Relaxed surfaces of AgIn2 (Fm-3m)

Miller indices refer to the conventional cell with roughly a = 6.6 Å. A slab's termination, or an adsorbate's site, needn't be the most stable one. Unless it was free, the lattice is the bulk crystal's, which may come from another functional.

A (111) slab (4 Ag and 8 In atoms), relaxed in r2SCAN:
12
Lattice="4.6785 0 0 -2.3393 4.0517 0 0 0 27.7699" pbc="T T F"
In 2.339 1.351 7.37
Ag 0 0 8.159
In 0 2.701 9.091
In 0 0 11.011
Ag 0 2.701 11.986
In 2.339 1.351 12.905
In 0 2.701 14.865
Ag 2.339 1.351 15.784
In 0 0 16.759
In 2.339 1.351 18.679
Ag 0 0 19.611
In 0 2.701 20.4

A (331) slab (10 Ag and 20 In atoms), relaxed in r2SCAN:
30
Lattice="4.6785 0 0 2.3393 10.1966 0 0 0 28.8201" pbc="T T F"
In 2.333 1.437 7.418
Ag 2.332 10.056 7.714
In 4.673 8.431 8.007
In 4.673 5.499 8.661
Ag 2.334 3.874 8.992
In 4.672 2.272 9.356
In 2.337 9.067 10.326
Ag 4.676 7.507 10.793
In 2.338 5.888 11.008
In 2.337 2.737 11.684
Ag 4.676 1.164 12.045
In 4.677 9.77 12.5
In 4.679 6.375 13.346
Ag 2.342 4.775 13.702
In 4.683 3.172 14.069
In 4.674 0.048 14.751
Ag 4.675 8.642 15.118
In 2.338 7.042 15.474
In 2.341 3.646 16.32
Ag 4.681 2.056 16.775
In 2.342 0.483 17.136
In 4.68 7.529 17.812
Ag 2.341 5.91 18.027
In 4.681 4.35 18.495
In 4.685 0.948 19.464
Ag 4.684 9.542 19.828
In 2.344 7.918 20.159
In 2.345 4.985 20.813
Ag 4.686 3.36 21.106
In 2.346 1.783 21.403

A (110) slab (7 Ag and 14 In atoms), relaxed in r2SCAN:
21
Lattice="4.6785 0 0 0 6.6164 0 0 0 28.4355" pbc="T T F"
Ag 0 0 7.216
In 2.339 1.721 7.176
In 2.339 4.895 7.176
In 0 1.659 9.522
In 0 4.957 9.522
Ag 2.339 3.308 9.633
Ag 0 0 11.876
In 2.339 1.626 11.899
In 2.339 4.991 11.899
In 0 1.648 14.218
Ag 2.339 3.308 14.218
In 0 4.969 14.218
In 2.339 1.626 16.537
In 2.339 4.991 16.537
Ag 0 0 16.56
Ag 2.339 3.308 18.802
In 0 1.659 18.914
In 0 4.957 18.914
Ag 0 0 21.22
In 2.339 1.721 21.259
In 2.339 4.895 21.259

A (100) slab (10 Ag and 20 In atoms), relaxed in r2SCAN:
30
Lattice="6.6164 0 0 0 6.6164 0 0 0 30.941" pbc="T T F"
Ag 0 0 7.781
In 1.787 1.802 8.832
In 4.83 1.802 8.832
In 1.787 4.814 8.832
In 4.83 4.814 8.832
Ag 3.308 0 10.522
Ag 0 3.308 10.57
In 1.66 1.645 12.157
In 4.956 1.645 12.157
In 1.66 4.972 12.157
In 4.956 4.972 12.157
Ag 0 0 13.839
Ag 3.308 3.308 13.832
In 1.655 1.654 15.471
In 4.961 1.654 15.471
In 1.655 4.962 15.471
In 4.961 4.962 15.471
Ag 3.308 0 17.109
Ag 0 3.308 17.102
In 1.66 1.663 18.784
In 4.956 1.663 18.784
In 1.66 4.953 18.784
In 4.956 4.953 18.784
Ag 0 0 20.371
Ag 3.308 3.308 20.419
In 1.787 1.506 22.109
In 4.83 1.506 22.109
In 1.787 5.11 22.109
In 4.83 5.11 22.109
Ag 0 3.308 23.16
